Relaxed surfaces of ZrO2 (Pbcn)

Miller indices refer to the conventional cell with roughly a = 5.0 Å, b = 5.8 Å, c = 5.2 Å. A slab's termination, or an adsorbate's site, needn't be the most stable one. Unless it was free, the lattice is the bulk crystal's, which may come from another functional.

A (111) slab (24 O and 12 Zr atoms), relaxed in r2SCAN:
36
Lattice="7.2304 0 0 3.4478 6.7637 0 0 0 23.5506" pbc="T T F"
O 3.763 6.333 7.603
O 8.197 6.148 7.83
O 5.907 4.106 7.905
O 2.574 3.642 8.414
Zr 6.141 0.619 8.589
O 7.712 2.112 8.617
Zr 7.76 4.347 8.555
Zr 4.276 4.828 8.73
Zr 2.415 1.596 9.037
O 4.465 1.749 9.406
O 5.701 6.4 9.633
O 10.04 6.162 10.08
O 7.576 4.414 10.564
O 4.709 4.233 10.791
O 2.339 2.148 10.973
Zr 4.448 2.374 11.483
Zr 6.113 5.71 11.497
O 6.397 1.769 11.668
O 4.274 0.159 11.902
Zr 8.004 2.985 12.074
Zr 9.671 6.32 12.089
O 4.55 6.548 12.599
O 9.408 4.461 12.781
O 6.539 4.279 13.006
O 4.074 2.526 13.49
O 1.181 2.296 13.939
O 6.205 0.182 14.167
Zr 1.026 0.336 14.535
Zr 2.609 3.864 14.843
Zr 4.53 1.311 14.985
Zr 6.356 4.347 15.015
O 6.405 6.58 14.954
O 4.312 5.052 15.155
O 5.918 2.546 15.742
O 8.209 4.587 15.668
O 3.118 2.358 15.969

A (111) slab with H2O added as an adsorbate (2 H, 25 O and 12 Zr atoms), relaxed in r2SCAN with the first 12 atoms held:
39
Lattice="7.2304 0 0 3.4478 6.7637 0 0 0 23.5506" pbc="T T F"
O 3.752 6.351 6.334
O 8.159 6.156 6.615
O 5.897 4.089 6.654
O 2.581 3.629 7.119
Zr 6.134 0.618 7.335
Zr 7.754 4.336 7.296
O 7.703 2.112 7.457
Zr 4.268 4.845 7.476
Zr 2.413 1.593 7.79
O 4.468 1.763 8.159
O 5.703 6.391 8.363
O 10.035 6.147 8.812
O 7.579 4.418 9.302
O 4.708 4.234 9.532
O 2.356 2.146 9.723
Zr 4.457 2.376 10.22
Zr 6.105 5.734 10.247
O 6.4 1.768 10.414
O 4.282 0.164 10.656
Zr 8.011 2.98 10.798
Zr 9.702 6.33 10.823
O 4.538 6.54 11.318
O 9.406 4.474 11.521
O 6.546 4.28 11.743
O 4.095 2.535 12.256
O 1.239 2.274 12.641
O 6.192 0.205 12.937
Zr 1.001 0.333 13.36
Zr 2.608 3.865 13.548
Zr 4.524 1.308 13.726
Zr 6.349 4.38 13.733
O 6.433 6.581 13.714
O 4.313 5.034 13.846
O 8.207 4.531 14.413
O 5.913 2.582 14.538
O 3.125 2.383 14.751
H 7.235 1.903 15.237
O 0.775 1.263 15.351
H 1.619 1.787 15.425

A (111) slab with H2O added as an adsorbate (2 H, 25 O and 12 Zr atoms), relaxed in r2SCAN with the first 12 atoms held:
39
Lattice="7.2304 0 0 3.4478 6.7637 0 0 0 23.5506" pbc="T T F"
O 3.752 6.351 6.334
O 8.159 6.156 6.615
O 5.897 4.089 6.654
O 2.581 3.629 7.119
Zr 6.134 0.618 7.335
Zr 7.754 4.336 7.296
O 7.703 2.112 7.457
Zr 4.268 4.845 7.476
Zr 2.413 1.593 7.79
O 4.468 1.763 8.159
O 5.703 6.391 8.363
O 10.035 6.147 8.812
O 7.582 4.412 9.305
O 4.7 4.233 9.538
O 2.344 2.137 9.73
Zr 6.108 5.711 10.222
Zr 4.44 2.377 10.27
O 6.393 1.765 10.41
O 4.273 0.152 10.615
Zr 7.998 2.974 10.793
Zr 9.659 6.32 10.824
O 4.553 6.558 11.328
O 9.414 4.452 11.514
O 6.534 4.276 11.724
O 4.07 2.483 12.278
O 8.39 2.31 12.687
O 6.207 0.216 12.885
Zr 1.026 0.337 13.257
Zr 2.661 3.796 13.543
Zr 6.367 4.381 13.715
O 6.398 6.572 13.712
Zr 4.597 1.289 13.882
O 4.309 5.04 13.854
O 8.252 4.575 14.434
O 5.917 2.645 14.524
O 3.123 2.353 14.762
H 8.509 5.766 15.277
O 8.688 6.725 15.625
H 4.884 0.062 16.511

A (111) slab with H2O added as an adsorbate (2 H, 25 O and 12 Zr atoms), relaxed in r2SCAN with the first 12 atoms held:
39
Lattice="7.2304 0 0 3.4478 6.7637 0 0 0 23.5506" pbc="T T F"
O 3.752 6.351 6.334
O 8.159 6.156 6.615
O 5.897 4.089 6.654
O 2.581 3.629 7.119
Zr 6.134 0.618 7.335
Zr 7.754 4.336 7.296
O 7.703 2.112 7.457
Zr 4.268 4.845 7.476
Zr 2.413 1.593 7.79
O 4.468 1.763 8.159
O 5.703 6.391 8.363
O 10.035 6.147 8.812
O 7.585 4.418 9.307
O 4.708 4.24 9.531
O 2.343 2.15 9.721
Zr 4.45 2.377 10.216
Zr 6.121 5.701 10.244
O 6.397 1.768 10.417
O 4.275 0.162 10.649
Zr 7.998 2.991 10.823
Zr 9.669 6.313 10.823
O 4.549 6.548 11.321
O 9.427 4.453 11.516
O 6.563 4.298 11.768
O 4.075 2.528 12.228
O 1.213 2.289 12.683
O 6.21 0.167 12.895
Zr 1.032 0.322 13.254
Zr 2.638 3.845 13.565
Zr 4.539 1.295 13.694
O 6.416 6.596 13.689
Zr 6.369 4.351 13.822
O 4.323 5.04 13.862
O 8.259 4.576 14.431
O 5.967 2.499 14.471
O 3.188 2.374 14.733
O 6.184 4.734 16.2
H 7.133 4.663 16.381
H 5.805 3.89 16.48

A (111) slab with H2O added as an adsorbate (2 H, 25 O and 12 Zr atoms), relaxed in r2SCAN with the first 12 atoms held:
39
Lattice="7.2304 0 0 3.4478 6.7637 0 0 0 23.5506" pbc="T T F"
O 3.752 6.351 6.334
O 8.159 6.156 6.615
O 5.897 4.089 6.654
O 2.581 3.629 7.119
Zr 6.134 0.618 7.335
Zr 7.754 4.336 7.296
O 7.703 2.112 7.457
Zr 4.268 4.845 7.476
Zr 2.413 1.593 7.79
O 4.468 1.763 8.159
O 5.703 6.391 8.363
O 10.035 6.147 8.812
O 7.573 4.418 9.304
O 4.692 4.236 9.549
O 2.353 2.146 9.722
Zr 4.452 2.366 10.211
Zr 6.09 5.74 10.264
O 6.412 1.766 10.39
O 4.277 0.178 10.693
Zr 8.011 2.988 10.807
Zr 9.736 6.358 10.813
O 4.537 6.569 11.303
O 9.43 4.476 11.499
O 6.549 4.277 11.753
O 4.065 2.531 12.258
O 1.241 2.315 12.671
O 6.186 0.177 12.92
Zr 1.009 0.38 13.476
Zr 2.603 3.917 13.481
Zr 4.593 1.257 13.649
Zr 6.349 4.394 13.739
O 6.452 6.613 13.672
O 4.31 5.034 13.843
O 8.242 4.587 14.381
O 5.861 2.601 14.451
O 3.146 2.392 14.836
O 0.805 1.076 15.333
H 2.372 1.963 15.269
H 7.336 1.729 15.489

A (111) slab with NH3 added as an adsorbate (3 H, 1 N, 24 O and 12 Zr atoms), relaxed in r2SCAN with the first 12 atoms held:
40
Lattice="7.2304 0 0 3.4478 6.7637 0 0 0 23.5506" pbc="T T F"
O 3.752 6.351 6.334
O 8.159 6.156 6.615
O 5.897 4.089 6.654
O 2.581 3.629 7.119
Zr 6.134 0.618 7.335
Zr 7.754 4.336 7.296
O 7.703 2.112 7.457
Zr 4.268 4.845 7.476
Zr 2.413 1.593 7.79
O 4.468 1.763 8.159
O 5.703 6.391 8.363
O 10.035 6.147 8.812
O 7.584 4.417 9.304
O 4.701 4.233 9.534
O 2.344 2.138 9.73
Zr 6.111 5.704 10.221
Zr 4.439 2.381 10.271
O 6.392 1.76 10.418
O 4.267 0.156 10.633
Zr 7.998 2.975 10.795
Zr 9.653 6.321 10.822
O 4.547 6.542 11.323
O 9.407 4.457 11.514
O 6.532 4.273 11.724
O 4.079 2.514 12.273
O 8.396 2.297 12.672
O 6.21 0.197 12.915
Zr 1.037 0.331 13.24
Zr 2.645 3.824 13.553
Zr 6.37 4.357 13.723
O 6.403 6.565 13.709
Zr 4.574 1.282 13.857
O 4.309 5.05 13.905
O 8.231 4.552 14.415
O 5.927 2.609 14.533
O 3.101 2.352 14.749
H 8.413 5.926 15.751
N 4.927 0.167 15.953
H 4.126 0.356 16.544
H 5.754 0.459 16.457

A (111) slab with NH3 added as an adsorbate (3 H, 1 N, 24 O and 12 Zr atoms), relaxed in r2SCAN with the first 12 atoms held:
40
Lattice="7.2304 0 0 3.4478 6.7637 0 0 0 23.5506" pbc="T T F"
O 3.752 6.351 6.334
O 8.159 6.156 6.615
O 5.897 4.089 6.654
O 2.581 3.629 7.119
Zr 6.134 0.618 7.335
Zr 7.754 4.336 7.296
O 7.703 2.112 7.457
Zr 4.268 4.845 7.476
Zr 2.413 1.593 7.79
O 4.468 1.763 8.159
O 5.703 6.391 8.363
O 10.035 6.147 8.812
O 7.588 4.416 9.309
O 4.71 4.237 9.532
O 2.339 2.159 9.722
Zr 4.442 2.379 10.221
Zr 6.123 5.689 10.243
O 6.395 1.775 10.426
O 4.271 0.164 10.647
Zr 7.994 2.998 10.836
Zr 9.66 6.317 10.814
O 4.55 6.554 11.306
O 9.441 4.458 11.509
O 6.576 4.315 11.786
O 4.082 2.523 12.237
O 1.242 2.29 12.688
O 6.208 0.173 12.891
Zr 1.029 0.319 13.227
Zr 2.657 3.855 13.559
Zr 4.558 1.306 13.709
O 4.326 5.055 13.847
O 6.41 6.632 13.755
Zr 6.399 4.36 13.873
O 8.289 4.6 14.431
O 6.016 2.488 14.464
O 3.249 2.432 14.771
N 5.927 4.71 16.215
H 5.034 4.244 16.348
H 5.868 5.662 16.553
H 6.634 4.216 16.745

A (111) slab with NH3 added as an adsorbate (3 H, 1 N, 24 O and 12 Zr atoms), relaxed in r2SCAN with the first 12 atoms held:
40
Lattice="7.2304 0 0 3.4478 6.7637 0 0 0 23.5506" pbc="T T F"
O 3.752 6.351 6.334
O 8.159 6.156 6.615
O 5.897 4.089 6.654
O 2.581 3.629 7.119
Zr 6.134 0.618 7.335
Zr 7.754 4.336 7.296
O 7.703 2.112 7.457
Zr 4.268 4.845 7.476
Zr 2.413 1.593 7.79
O 4.468 1.763 8.159
O 5.703 6.391 8.363
O 10.035 6.147 8.812
O 7.577 4.402 9.304
O 4.703 4.237 9.54
O 2.352 2.149 9.725
Zr 4.45 2.376 10.211
Zr 6.101 5.76 10.264
O 6.401 1.776 10.427
O 4.3 0.164 10.673
Zr 8.009 2.981 10.805
Zr 9.756 6.351 10.813
O 4.547 6.557 11.317
O 9.399 4.489 11.524
O 6.549 4.291 11.745
O 4.036 2.527 12.245
O 1.229 2.308 12.689
O 6.184 0.203 12.925
Zr 0.974 0.41 13.514
Zr 2.599 3.937 13.501
Zr 4.575 1.267 13.645
Zr 6.343 4.408 13.723
O 6.432 6.626 13.748
O 4.308 5.048 13.808
O 5.814 2.63 14.446
O 8.228 4.589 14.391
O 3.125 2.416 14.841
H 2.333 1.95 15.244
N 0.836 0.989 15.533
H 7.364 1.668 15.81
H 1.087 0.427 16.338

A (111) slab with NH3 added as an adsorbate (3 H, 1 N, 24 O and 12 Zr atoms), relaxed in r2SCAN with the first 12 atoms held:
40
Lattice="7.2304 0 0 3.4478 6.7637 0 0 0 23.5506" pbc="T T F"
O 3.752 6.351 6.334
O 8.159 6.156 6.615
O 5.897 4.089 6.654
O 2.581 3.629 7.119
Zr 6.134 0.618 7.335
Zr 7.754 4.336 7.296
O 7.703 2.112 7.457
Zr 4.268 4.845 7.476
Zr 2.413 1.593 7.79
O 4.468 1.763 8.159
O 5.703 6.391 8.363
O 10.035 6.147 8.812
O 7.578 4.422 9.307
O 4.697 4.239 9.541
O 2.353 2.142 9.724
Zr 4.469 2.366 10.206
Zr 6.098 5.722 10.248
O 6.422 1.761 10.39
O 4.266 0.179 10.683
Zr 8.021 2.997 10.812
Zr 9.694 6.338 10.829
O 4.536 6.545 11.317
O 9.416 4.468 11.517
O 6.544 4.27 11.741
O 4.07 2.566 12.23
O 1.194 2.303 12.695
O 6.197 0.188 12.919
Zr 1.013 0.345 13.352
Zr 2.617 3.86 13.558
O 6.438 6.59 13.621
Zr 4.531 1.32 13.674
Zr 6.366 4.383 13.736
O 4.314 5.053 13.909
O 8.222 4.568 14.438
O 5.91 2.588 14.471
O 3.167 2.377 14.74
H 7.244 1.759 15.534
N 0.789 1.085 15.565
H 1.664 1.605 15.699
H 0.651 0.436 16.328

A (111) slab (24 O and 12 Zr atoms), relaxed in r2SCAN with the first 12 atoms held:
36
Lattice="7.2304 0 0 3.4478 6.7637 0 0 0 23.5506" pbc="T T F"
O 3.752 6.351 6.334
O 8.159 6.156 6.615
O 5.897 4.089 6.654
O 2.581 3.629 7.119
Zr 6.134 0.618 7.335
Zr 7.754 4.336 7.296
O 7.703 2.112 7.457
Zr 4.268 4.845 7.476
Zr 2.413 1.593 7.79
O 4.468 1.763 8.159
O 5.703 6.391 8.363
O 10.035 6.147 8.812
O 7.579 4.428 9.308
O 4.693 4.241 9.543
O 2.348 2.14 9.724
Zr 4.461 2.368 10.221
Zr 6.104 5.7 10.237
O 6.415 1.756 10.385
O 4.253 0.175 10.666
Zr 8.012 2.994 10.813
Zr 9.655 6.326 10.829
O 4.538 6.554 11.326
O 9.422 4.453 11.508
O 6.537 4.266 11.741
O 4.079 2.548 12.238
O 1.183 2.302 12.687
O 6.201 0.168 12.892
Zr 1.025 0.336 13.26
Zr 2.617 3.846 13.574
O 6.415 6.58 13.59
Zr 4.534 1.312 13.712
Zr 6.362 4.358 13.753
O 4.305 5.064 13.931
O 5.955 2.539 14.434
O 8.219 4.603 14.397
O 3.133 2.34 14.716
